Relaxed structures from a DFT study of interstitial H in amorphous In-Zn oxide (In:Zn = 5:1)

They can include metastable forms and reference structures, such as a clean host or a free molecule. Learned potentials proposed many of the starting structures, and made any amorphous part.

A periodic cell (HIn60O102Zn12, charge +1), relaxed in r2SCAN:
175
Lattice="13.2983 0 0 0 13.2983 0 0 0 13.2983" pbc="T T T"
O 5.925 11.228 0.024
Zn 6.292 13.148 0.244
In 12.523 5.333 0.276
In 0.746 11.73 0.312
O 11.056 6.904 0.395
In 7.929 10.459 0.366
O 0.775 0.636 0.548
O 0.481 3.689 0.548
In 6.821 5.418 0.489
In 4.282 7.522 0.458
O 8.583 8.388 0.558
In 10.954 9.038 0.742
O 3.253 2.689 0.812
O 2.954 12.185 0.78
O 0.624 6.806 0.93
O 13 9.88 0.929
In 10.114 13.071 0.876
O 2.946 8.962 1.083
O 10.054 10.938 1.164
O 3.362 5.578 1.414
Zn 10.082 3.902 1.596
O 11.549 1.212 1.688
O 5.972 7.128 1.688
O 6.094 0.943 1.834
In 5.064 2.685 1.95
O 8.728 5.542 1.883
In 1.863 3.772 2.108
O 6.044 4.504 2.28
O 11.664 4.862 2.316
Zn 10.543 6.488 2.44
O 8.934 2.693 2.548
In 7.836 7.937 2.492
O 0.838 11.828 2.504
O 7.625 10.096 2.586
In 0.126 0.552 2.653
In 1.362 7.217 2.757
O 10.215 8.428 2.834
Zn 2.854 11.909 2.752
O 9.279 13.024 2.833
Zn 4.744 5.966 2.887
Zn 13.107 10.25 2.93
In 9.591 10.812 3.249
In 7.548 1.004 3.262
O 0.843 2.366 3.316
In 7.769 4.358 3.432
O 3.599 3.185 3.452
O 1.124 5.244 3.544
In 10.513 1.49 3.598
O 0.107 8.52 3.717
O 3.143 7.382 3.762
O 4.187 10.972 3.84
O 3.024 0.145 3.882
O 12.018 0.093 4.079
O 11.506 10.497 4.139
O 7.62 6.735 4.191
O 6.511 2.675 4.325
In 12.432 4.621 4.3
In 6.524 10.655 4.407
O 6.652 12.789 4.468
O 11.054 6.274 4.567
O 5.774 8.771 4.657
In 3.729 9.141 4.731
In 2.269 1.847 4.783
O 11.316 2.967 4.83
O 4.76 5.532 4.825
In 11.559 8.377 4.763
O 8.837 1.397 4.967
In 2.583 5.517 5.058
O 8.593 10.922 5.13
In 4.618 12.856 5.112
In 4.786 3.442 5.241
O 8.333 4.46 5.382
Zn 6.05 7.005 5.377
In 9.167 6.298 5.549
In 11.956 12.029 5.573
O 4.193 1.43 5.966
O 2.672 3.65 6.025
In 8.467 12.932 5.972
O 9.789 8.23 6.054
O 0.761 1.331 6.185
O 0.009 4.781 6.225
In 7.641 2.701 6.282
O 2.079 6.75 6.535
O 0.396 11.459 6.526
O 5.434 11.476 6.477
O 10.62 0.149 6.581
In 11.036 2.211 6.719
O 3.325 9.295 6.727
O 12.467 8.17 6.775
Zn 9.165 10.006 6.856
O 11.046 10.77 7.118
O 5.682 3.546 7.203
In 0.922 3.174 7.313
O 5.695 7.087 7.293
O 7.351 0.922 7.382
O 9.327 3.147 7.499
In 0.211 6.455 7.469
In 1.063 13.167 7.629
O 8.557 11.733 7.733
H 9.358 5.007 7.766
O 9.041 5.942 7.839
In 3.46 7.478 7.845
In 12.871 9.981 7.845
In 4.381 1.848 7.997
In 10.514 7.642 7.998
In 4.088 10.735 8.05
O 12.293 2.732 8.218
In 6.671 12.345 8.296
In 10.512 12.384 8.436
O 2.224 1.763 8.471
In 5.797 5.252 8.488
Zn 6.824 8.413 8.482
O 8.735 8.864 8.506
O 2.448 11.945 8.587
O 4.775 13.143 8.552
O 11.849 6.15 8.837
O 6.037 10.239 8.929
O 12.651 12.912 8.887
O 1.38 7.186 9.082
O 0.946 4.218 9.225
O 3.977 5.931 9.312
O 11.457 8.966 9.348
In 8.83 2.538 9.368
O 3.73 8.879 9.446
O 9.999 0.825 9.646
O 0.579 10.298 9.631
O 7.148 4.05 9.702
In 12.11 4.127 9.806
O 6.659 6.899 9.81
O 4.743 2.264 10.016
In 8.436 5.729 10.167
O 10.018 4.105 10.259
In 1.711 2.44 10.39
In 1.845 8.792 10.356
In 9.547 9.554 10.414
O 10.22 11.615 10.386
O 6.845 12.677 10.451
In 4.636 0.163 10.604
In 1.713 5.695 10.553
In 1.794 11.869 10.558
In 11.999 0.346 10.7
O 9.706 7.236 10.824
In 4.755 7.348 10.765
In 11.837 7.313 10.795
In 6.06 10.61 11.041
O 12.966 2.226 11.106
Zn 12.418 10.289 11.113
O 4.069 11.491 11.06
O 2.425 0.567 11.212
In 8.824 13.114 11.208
O 8.203 2.055 11.409
In 6.228 2.735 11.352
O 2.565 4.016 11.445
O 12.856 5.511 11.398
O 0.109 8.424 11.511
O 7.947 10.077 11.593
O 13.193 12.077 11.678
O 2.67 7.246 11.751
O 10.969 9.344 11.989
Zn 9.432 3.532 12.085
O 5.017 8.924 12.171
O 1.915 10.357 12.198
O 8.312 5.249 12.325
O 10.822 0.621 12.403
O 5.018 0.918 12.509
O 5.157 6.083 12.464
Zn 9.309 6.923 12.787
In 3.817 4.47 12.945
In 3.893 10.566 13.082
In 12.479 2.118 13.246
O 5.776 3.591 13.152
O 10.962 3.674 13.187
O 8.246 12.701 13.21
In 2.921 0.834 13.261
In 1.157 8.53 13.263

A periodic cell (HIn60O102Zn12, charge +1), relaxed in HSE06:
175
Lattice="13.2983 0 0 0 13.2983 0 0 0 13.2983" pbc="T T T"
O 5.936 11.206 0.027
Zn 6.293 13.133 0.248
In 12.534 5.337 0.286
In 7.934 10.445 0.349
In 0.764 11.717 0.313
O 11.072 6.912 0.404
O 0.773 0.617 0.548
In 6.814 5.405 0.48
In 4.313 7.523 0.46
O 0.468 3.685 0.576
O 8.583 8.387 0.562
In 10.966 9.046 0.739
O 3.249 2.679 0.795
O 2.953 12.17 0.783
O 0.642 6.808 0.934
O 13.014 9.871 0.92
In 10.105 13.061 0.871
O 2.979 8.958 1.041
O 10.05 10.933 1.17
O 3.385 5.558 1.403
Zn 10.111 3.909 1.626
O 11.549 1.191 1.688
O 5.988 7.095 1.68
O 6.135 0.967 1.824
In 5.06 2.667 1.911
O 8.734 5.536 1.902
In 1.868 3.736 2.118
O 6.083 4.454 2.253
O 11.682 4.885 2.339
Zn 10.546 6.499 2.439
In 7.848 7.923 2.482
O 0.834 11.821 2.499
In 0.112 0.528 2.645
O 8.959 2.69 2.568
O 7.629 10.076 2.573
In 1.311 7.193 2.784
O 10.219 8.435 2.829
Zn 2.861 11.916 2.764
O 9.273 13.021 2.819
Zn 4.759 5.889 2.854
Zn 13.088 10.248 2.927
In 9.579 10.812 3.245
In 7.551 1.003 3.271
O 0.893 2.3 3.3
O 3.628 3.152 3.431
In 7.786 4.333 3.433
In 10.516 1.473 3.602
O 1.126 5.215 3.551
O 0.059 8.507 3.706
O 3.072 7.406 3.79
O 4.198 10.955 3.839
O 3.025 0.107 3.949
O 12.019 0.09 4.088
O 11.484 10.506 4.148
O 7.631 6.761 4.196
O 6.522 2.678 4.347
In 12.413 4.638 4.329
In 6.505 10.652 4.346
O 6.629 12.769 4.439
O 11.046 6.284 4.589
O 5.76 8.785 4.664
In 3.724 9.143 4.731
In 2.276 1.826 4.798
O 11.335 2.953 4.829
O 4.746 5.524 4.789
In 11.54 8.387 4.771
O 8.84 1.375 4.957
In 2.584 5.529 5.056
O 8.568 10.925 5.113
In 4.63 12.864 5.144
In 4.781 3.433 5.234
O 8.329 4.467 5.381
Zn 6.037 7.01 5.358
In 9.16 6.304 5.547
In 11.937 12.034 5.581
O 4.196 1.443 5.982
O 2.658 3.65 5.985
In 8.438 12.921 5.958
O 9.794 8.229 6.066
O 0.789 1.338 6.22
O 0.01 4.803 6.236
In 7.631 2.692 6.276
O 0.363 11.476 6.546
O 5.396 11.499 6.51
O 10.614 0.157 6.585
O 2.103 6.711 6.57
In 11.027 2.21 6.713
O 3.334 9.284 6.725
O 12.473 8.196 6.779
Zn 9.158 10.023 6.856
O 11.033 10.79 7.134
O 5.668 3.561 7.201
O 7.276 0.886 7.286
In 0.926 3.188 7.316
O 5.701 7.082 7.282
O 9.305 3.106 7.498
In 0.213 6.484 7.46
In 1.047 13.166 7.647
O 8.537 11.755 7.725
H 9.37 5.031 7.768
O 9.057 5.959 7.83
In 3.48 7.477 7.843
In 12.851 10 7.857
In 4.38 1.853 8.01
In 10.513 7.661 8.001
In 4.069 10.728 8.049
O 12.274 2.778 8.191
In 6.644 12.352 8.289
In 10.489 12.407 8.435
O 2.234 1.801 8.489
In 5.804 5.267 8.472
Zn 6.826 8.427 8.493
O 8.742 8.877 8.517
O 2.443 11.953 8.591
O 4.771 13.171 8.588
O 11.852 6.175 8.828
O 6.013 10.246 8.935
O 12.631 12.933 8.894
O 1.362 7.166 9.093
O 0.93 4.208 9.24
O 4.002 5.943 9.302
In 8.889 2.581 9.396
O 3.708 8.872 9.439
O 11.454 8.97 9.354
O 0.59 10.29 9.623
O 9.988 0.835 9.659
O 7.173 4.09 9.688
In 12.114 4.16 9.779
O 6.653 6.91 9.808
O 4.792 2.265 10.022
In 8.427 5.767 10.177
O 10.038 4.144 10.265
In 1.832 8.773 10.343
In 1.693 2.436 10.402
In 9.555 9.571 10.419
O 10.187 11.63 10.369
O 6.853 12.674 10.443
In 4.653 0.177 10.627
In 1.691 5.688 10.559
In 1.817 11.858 10.564
In 12.006 0.324 10.721
O 9.723 7.237 10.827
In 4.74 7.346 10.763
In 11.846 7.319 10.78
In 6.064 10.615 11.036
O 12.97 2.197 11.124
Zn 12.448 10.274 11.134
O 4.082 11.501 11.071
O 2.424 0.566 11.21
In 8.817 13.121 11.199
In 6.264 2.8 11.308
O 8.213 2.094 11.398
O 2.554 4.018 11.441
O 12.844 5.518 11.4
O 0.109 8.421 11.521
O 7.939 10.054 11.587
O 2.654 7.238 11.727
O 13.215 12.065 11.68
O 10.966 9.36 11.993
Zn 9.451 3.575 12.094
O 5.017 8.919 12.153
O 1.923 10.353 12.19
O 8.306 5.27 12.33
O 10.833 0.6 12.41
O 4.986 0.882 12.542
O 5.144 6.085 12.462
Zn 9.328 6.936 12.789
In 3.808 4.467 12.934
O 5.763 3.599 13.107
In 3.902 10.562 13.069
O 10.972 3.67 13.21
O 8.257 12.691 13.189
In 2.912 0.816 13.255
In 12.483 2.111 13.254
In 1.183 8.518 13.258

A periodic cell (In60O102Zn12), relaxed in r2SCAN:
174
Lattice="13.2983 0 0 0 13.2983 0 0 0 13.2983" pbc="T T T"
O 5.939 11.236 0.046
Zn 6.308 13.158 0.237
In 12.529 5.328 0.262
In 0.747 11.708 0.32
O 11.054 6.876 0.382
In 7.933 10.446 0.384
O 0.498 3.687 0.547
In 6.831 5.444 0.482
In 4.272 7.519 0.476
O 8.609 8.406 0.545
O 0.764 0.625 0.559
O 3.266 2.681 0.832
In 10.938 9.014 0.754
O 2.941 12.178 0.788
O 0.63 6.79 0.941
O 13.002 9.861 0.943
In 10.124 13.086 0.895
O 2.949 8.971 1.089
O 10.057 10.944 1.183
O 3.366 5.559 1.428
O 11.498 1.375 1.733
Zn 10.409 3.49 1.676
O 5.951 7.15 1.71
O 6.098 0.963 1.81
O 8.611 5.749 1.905
In 5.079 2.707 1.985
In 1.869 3.786 2.116
O 6.07 4.519 2.278
O 11.671 4.815 2.334
Zn 10.492 6.396 2.418
In 7.881 7.849 2.51
O 0.816 11.826 2.507
In 0.115 0.575 2.64
O 8.94 2.713 2.564
O 7.633 10.034 2.595
In 1.309 7.21 2.788
O 10.232 8.383 2.82
Zn 2.824 11.894 2.765
O 9.275 13.018 2.833
Zn 4.762 5.969 2.897
Zn 13.073 10.245 2.942
In 7.535 1.016 3.241
O 0.858 2.361 3.314
In 9.575 10.785 3.257
In 7.824 4.411 3.42
O 3.592 3.202 3.46
O 1.095 5.235 3.562
In 10.499 1.404 3.701
O 0.065 8.514 3.74
O 3.098 7.38 3.771
O 4.149 10.948 3.84
O 3.037 0.148 3.862
O 12.017 0.007 4.022
O 11.475 10.472 4.15
O 6.481 2.683 4.281
In 12.398 4.622 4.347
O 7.64 6.71 4.301
In 6.495 10.611 4.371
O 6.622 12.739 4.373
O 10.984 6.221 4.6
O 5.726 8.75 4.674
In 2.275 1.839 4.782
O 4.746 5.542 4.83
In 11.498 8.325 4.76
In 3.689 9.129 4.751
O 11.357 2.906 4.856
O 8.786 1.358 4.95
In 2.574 5.521 5.058
O 8.557 10.908 5.129
In 4.631 12.855 5.096
In 4.783 3.453 5.244
O 8.415 4.356 5.364
Zn 6.056 7.002 5.408
In 11.954 11.996 5.574
In 9.135 6.219 5.762
O 4.176 1.426 5.949
In 8.379 12.905 5.936
O 2.668 3.651 6.015
O 9.774 8.254 6.049
O 0.759 1.325 6.182
O 0.009 4.779 6.247
In 7.601 2.669 6.274
O 10.623 0.137 6.528
O 0.4 11.447 6.523
O 5.413 11.455 6.458
O 2.082 6.735 6.554
O 3.285 9.29 6.747
In 11.059 2.19 6.756
O 12.458 8.171 6.774
Zn 9.169 10.025 6.852
O 11.044 10.78 7.138
O 7.051 0.831 7.163
O 5.681 3.56 7.202
In 0.949 3.17 7.313
O 5.663 7.095 7.315
O 9.263 2.865 7.506
In 0.201 6.472 7.473
In 1.068 13.161 7.624
O 8.557 11.799 7.729
O 8.964 6.166 7.902
In 3.46 7.472 7.864
In 12.867 9.97 7.852
In 4.46 1.791 7.975
In 10.46 7.668 8.025
In 4.074 10.73 8.049
O 12.319 2.739 8.232
In 6.641 12.314 8.285
In 10.507 12.416 8.416
O 2.267 1.746 8.454
In 5.818 5.267 8.502
Zn 6.869 8.402 8.491
O 8.723 9.009 8.544
O 2.422 11.918 8.587
O 4.736 13.082 8.583
O 11.878 6.156 8.857
O 6.022 10.242 8.932
O 12.644 12.923 8.864
O 1.395 7.183 9.091
O 0.994 4.206 9.223
O 3.982 5.922 9.343
O 11.47 8.969 9.355
In 8.92 2.613 9.451
O 3.731 8.879 9.464
O 0.582 10.291 9.64
O 10.023 0.838 9.69
O 7.183 4.072 9.701
In 12.159 4.149 9.802
O 6.659 6.921 9.827
O 4.818 2.24 9.992
In 8.525 5.778 9.999
O 10.084 4.156 10.3
In 1.748 2.422 10.369
In 1.846 8.786 10.371
In 9.572 9.588 10.439
O 10.248 11.65 10.386
O 6.848 12.693 10.441
In 1.778 5.681 10.539
In 4.661 0.168 10.625
In 1.822 11.859 10.569
In 12.008 0.313 10.699
O 9.735 7.271 10.824
In 11.862 7.297 10.777
In 4.774 7.357 10.779
In 6.062 10.606 11.042
O 13.007 2.197 11.074
Zn 12.441 10.279 11.124
O 4.078 11.494 11.088
O 2.444 0.563 11.225
In 8.816 13.11 11.201
In 6.275 2.795 11.328
O 8.243 2.094 11.448
O 2.605 3.989 11.442
O 12.908 5.507 11.399
O 0.107 8.42 11.528
O 7.964 10.141 11.6
O 13.225 12.071 11.678
O 2.678 7.247 11.769
O 10.977 9.395 12.016
Zn 9.429 3.655 12.136
O 5.036 8.931 12.187
O 1.926 10.341 12.204
O 8.294 5.289 12.279
O 10.934 0.605 12.466
O 5.014 0.914 12.527
O 5.151 6.09 12.481
Zn 9.299 6.931 12.761
In 3.834 4.454 12.96
O 5.796 3.599 13.143
In 3.905 10.565 13.1
In 12.539 2.098 13.193
O 11.02 3.66 13.161
O 8.268 12.73 13.208
In 2.942 0.828 13.277
In 1.163 8.517 13.277

A periodic cell (In60O102Zn12), relaxed in HSE06:
174
Lattice="13.2983 0 0 0 13.2983 0 0 0 13.2983" pbc="T T T"
O 5.95 11.197 0.063
In 12.537 5.327 0.266
In 0.753 11.686 0.325
Zn 6.304 13.126 0.26
O 11.062 6.873 0.379
In 7.939 10.423 0.365
In 6.828 5.42 0.473
In 4.303 7.513 0.47
O 8.61 8.395 0.547
O 0.748 0.602 0.565
O 0.479 3.68 0.578
In 10.938 9.012 0.747
O 3.251 2.667 0.808
O 2.915 12.14 0.799
O 0.64 6.791 0.947
O 13.013 9.847 0.932
In 10.108 13.078 0.888
O 2.977 8.954 1.048
O 10.044 10.937 1.184
O 3.386 5.524 1.414
O 11.493 1.365 1.744
Zn 10.449 3.477 1.701
O 5.963 7.102 1.699
O 6.147 0.977 1.814
In 5.066 2.669 1.925
O 8.604 5.736 1.918
In 1.876 3.752 2.123
O 6.111 4.443 2.241
O 11.68 4.83 2.358
Zn 10.489 6.398 2.402
In 7.891 7.83 2.497
O 0.799 11.82 2.51
In 0.095 0.554 2.639
O 8.968 2.711 2.595
O 7.639 10.013 2.583
In 1.261 7.189 2.81
O 10.241 8.379 2.805
Zn 2.822 11.896 2.785
O 9.269 13.017 2.82
Zn 4.783 5.867 2.851
Zn 13.05 10.24 2.936
In 7.536 1.019 3.268
O 0.908 2.298 3.298
In 9.56 10.792 3.252
O 3.627 3.156 3.433
In 7.839 4.384 3.422
O 1.101 5.21 3.567
In 10.498 1.391 3.708
O 0.019 8.501 3.728
O 3.023 7.411 3.808
O 4.162 10.935 3.843
O 3.029 0.105 3.94
O 12.016 0.013 4.044
O 11.449 10.481 4.153
O 6.503 2.68 4.323
O 7.652 6.741 4.301
In 6.477 10.615 4.303
In 12.38 4.639 4.374
O 6.598 12.728 4.374
O 10.98 6.229 4.628
O 5.715 8.777 4.686
In 2.281 1.821 4.798
O 4.737 5.527 4.783
In 11.479 8.332 4.758
In 3.686 9.135 4.756
O 11.37 2.899 4.852
O 8.795 1.333 4.955
In 2.581 5.536 5.05
O 8.531 10.919 5.114
In 4.635 12.865 5.144
In 4.779 3.437 5.233
O 8.375 4.384 5.377
Zn 6.042 7.011 5.375
In 11.934 11.994 5.582
In 9.131 6.235 5.756
In 8.357 12.896 5.941
O 4.178 1.441 5.979
O 2.654 3.654 5.971
O 9.783 8.268 6.05
O 0.788 1.335 6.222
In 7.599 2.667 6.275
O 0.006 4.8 6.258
O 10.633 0.141 6.546
O 0.37 11.461 6.541
O 5.365 11.495 6.517
O 2.107 6.688 6.589
In 11.067 2.185 6.746
O 3.288 9.282 6.747
O 12.468 8.194 6.778
Zn 9.159 10.042 6.851
O 7.052 0.825 7.14
O 5.659 3.573 7.202
O 11.034 10.796 7.155
In 0.958 3.191 7.316
O 5.662 7.097 7.29
O 9.266 2.838 7.493
In 0.209 6.498 7.466
In 1.05 13.157 7.641
O 8.534 11.817 7.732
O 9.009 6.189 7.887
In 3.47 7.475 7.865
In 12.854 9.987 7.862
In 4.437 1.826 8.009
In 10.475 7.699 8.012
In 4.054 10.72 8.057
O 12.309 2.778 8.211
In 6.611 12.337 8.289
In 10.491 12.429 8.423
O 2.274 1.801 8.478
In 5.82 5.297 8.463
Zn 6.866 8.433 8.503
O 8.731 9.018 8.549
O 2.43 11.943 8.592
O 4.743 13.151 8.639
O 11.892 6.188 8.851
O 6.001 10.259 8.941
O 12.632 12.933 8.879
O 1.391 7.177 9.097
O 0.976 4.211 9.232
O 4.008 5.936 9.331
In 8.988 2.63 9.442
O 11.469 8.979 9.36
O 3.719 8.874 9.457
O 7.224 4.129 9.636
O 0.602 10.286 9.628
O 10.034 0.839 9.712
In 12.161 4.191 9.765
O 6.659 6.935 9.81
O 4.867 2.265 10.027
In 8.539 5.819 9.961
O 10.104 4.187 10.284
In 1.722 2.427 10.387
In 1.843 8.777 10.365
In 9.575 9.6 10.441
O 10.21 11.659 10.377
O 6.851 12.686 10.446
In 1.75 5.686 10.545
In 1.847 11.857 10.575
In 4.688 0.203 10.673
In 12.018 0.294 10.722
O 9.748 7.27 10.824
In 11.866 7.307 10.767
In 4.771 7.351 10.773
In 6.062 10.612 11.041
O 13.009 2.17 11.092
Zn 12.469 10.263 11.138
O 4.092 11.509 11.099
O 2.431 0.568 11.223
In 6.346 2.947 11.239
In 8.802 13.118 11.185
O 8.254 2.14 11.401
O 2.58 4.003 11.438
O 12.892 5.516 11.399
O 0.111 8.414 11.532
O 7.95 10.108 11.594
O 2.666 7.239 11.747
O 13.247 12.054 11.682
O 10.975 9.403 12.017
Zn 9.458 3.691 12.122
O 5.033 8.922 12.168
O 1.935 10.328 12.189
O 8.279 5.29 12.274
O 10.964 0.586 12.489
O 5.141 6.083 12.474
O 4.933 0.816 12.614
Zn 9.305 6.929 12.752
In 3.826 4.441 12.94
O 5.782 3.593 13.079
In 3.909 10.559 13.086
In 12.539 2.09 13.2
O 11.027 3.655 13.177
O 8.276 12.728 13.181
In 2.902 0.795 13.28
In 1.185 8.5 13.268

A periodic cell (HIn60O102Zn12, charge +1), relaxed in r2SCAN:
175
Lattice="13.2983 0 0 0 13.2983 0 0 0 13.2983" pbc="T T T"
O 5.933 11.238 0.033
Zn 6.302 13.157 0.244
In 12.534 5.326 0.264
In 0.743 11.722 0.315
O 11.065 6.884 0.4
In 7.934 10.46 0.375
O 0.5 3.686 0.543
In 6.809 5.444 0.498
In 4.266 7.526 0.47
O 8.611 8.416 0.537
O 0.762 0.635 0.558
In 10.943 9.03 0.75
O 3.257 2.686 0.821
O 2.95 12.192 0.782
O 0.626 6.797 0.938
O 12.996 9.876 0.936
In 10.118 13.091 0.896
O 2.936 8.971 1.091
O 10.061 10.952 1.175
O 3.361 5.571 1.428
O 11.501 1.36 1.726
Zn 10.394 3.499 1.661
O 5.943 7.153 1.701
O 6.093 0.955 1.828
O 8.617 5.754 1.915
In 5.072 2.703 1.959
In 1.871 3.786 2.115
O 6.054 4.517 2.291
O 11.673 4.798 2.319
Zn 10.511 6.408 2.401
O 8.936 2.696 2.547
In 7.867 7.873 2.479
O 0.826 11.842 2.499
In 0.121 0.583 2.647
O 7.63 10.055 2.59
In 1.354 7.217 2.768
O 10.234 8.408 2.826
Zn 2.836 11.911 2.758
O 9.277 13.019 2.845
Zn 4.756 5.984 2.905
Zn 13.1 10.259 2.934
In 7.536 1.006 3.262
O 0.845 2.381 3.327
In 9.589 10.773 3.253
In 7.819 4.377 3.391
O 3.6 3.192 3.457
O 1.114 5.245 3.556
In 10.504 1.411 3.692
O 0.122 8.534 3.73
O 3.132 7.384 3.773
O 4.163 10.97 3.842
O 3.023 0.151 3.88
O 12.023 0.023 4.037
O 11.5 10.478 4.15
O 6.518 2.691 4.315
In 12.431 4.598 4.317
O 7.595 6.763 4.263
In 6.514 10.63 4.383
O 6.64 12.764 4.441
O 11.05 6.252 4.538
In 11.561 8.349 4.745
O 5.727 8.783 4.713
In 3.689 9.149 4.75
In 2.276 1.85 4.789
O 4.753 5.538 4.838
O 11.34 2.921 4.856
O 8.808 1.377 4.973
In 2.585 5.517 5.061
O 8.582 10.904 5.132
In 4.616 12.85 5.107
In 4.795 3.449 5.238
O 8.435 4.412 5.332
Zn 6.031 7.018 5.411
In 9.168 6.29 5.552
In 11.958 12.005 5.578
O 4.205 1.434 5.958
O 2.673 3.648 6.027
In 8.427 12.908 5.965
O 9.804 8.219 6.056
O 0.761 1.324 6.184
O 13.295 4.771 6.239
In 7.639 2.707 6.275
O 0.4 11.448 6.529
O 5.421 11.479 6.484
O 10.616 0.146 6.557
O 2.08 6.734 6.55
O 3.282 9.301 6.747
In 11.032 2.209 6.758
O 12.469 8.16 6.774
Zn 9.165 9.996 6.856
O 11.044 10.764 7.127
O 5.695 3.558 7.202
O 7.289 0.901 7.329
In 0.927 3.168 7.315
O 5.668 7.089 7.325
O 9.307 3.123 7.523
In 0.211 6.448 7.477
In 1.063 13.161 7.629
O 8.553 11.732 7.738
H 9.349 5.002 7.774
O 9.031 5.936 7.84
In 12.874 9.968 7.848
In 3.451 7.481 7.859
In 4.405 1.839 7.988
In 10.515 7.637 7.999
In 4.079 10.736 8.053
O 12.299 2.731 8.237
In 6.658 12.34 8.293
In 10.504 12.387 8.425
O 2.24 1.758 8.461
In 5.785 5.249 8.513
Zn 6.82 8.415 8.492
O 8.733 8.861 8.511
O 2.44 11.944 8.597
O 4.762 13.135 8.559
O 11.846 6.144 8.841
O 6.031 10.24 8.936
O 12.636 12.916 8.869
O 1.378 7.193 9.088
O 0.96 4.221 9.219
O 3.965 5.93 9.339
In 8.842 2.559 9.414
O 11.457 8.959 9.351
O 3.728 8.882 9.46
O 0.575 10.298 9.636
O 9.99 0.822 9.662
O 7.148 4.056 9.723
In 12.124 4.127 9.82
O 6.655 6.904 9.825
O 4.759 2.267 10.01
In 8.434 5.738 10.18
O 10.028 4.122 10.282
In 1.735 2.438 10.376
In 1.842 8.794 10.368
In 9.554 9.552 10.421
O 10.239 11.621 10.387
O 6.838 12.687 10.446
In 1.744 5.693 10.542
In 4.635 0.168 10.605
In 1.804 11.866 10.569
In 11.996 0.325 10.694
O 9.709 7.24 10.833
In 11.841 7.308 10.796
In 4.754 7.359 10.778
In 6.057 10.614 11.046
O 12.989 2.209 11.073
Zn 12.422 10.287 11.12
O 4.07 11.498 11.075
O 2.433 0.57 11.223
In 8.812 13.088 11.203
O 8.213 2.063 11.44
In 6.23 2.729 11.372
O 2.574 4.01 11.448
O 12.873 5.511 11.394
O 0.107 8.423 11.52
O 7.963 10.135 11.587
O 13.207 12.076 11.677
O 2.671 7.249 11.764
O 10.973 9.348 11.996
Zn 9.428 3.569 12.123
O 5.025 8.934 12.183
O 1.918 10.354 12.204
O 8.308 5.255 12.338
O 10.9 0.613 12.447
O 5.033 0.929 12.506
O 5.151 6.092 12.475
Zn 9.314 6.916 12.803
In 3.816 4.472 12.954
O 11.014 3.655 13.149
In 3.897 10.57 13.094
In 12.536 2.098 13.197
O 5.775 3.603 13.162
O 8.261 12.722 13.214
In 2.935 0.837 13.268
In 1.15 8.527 13.274
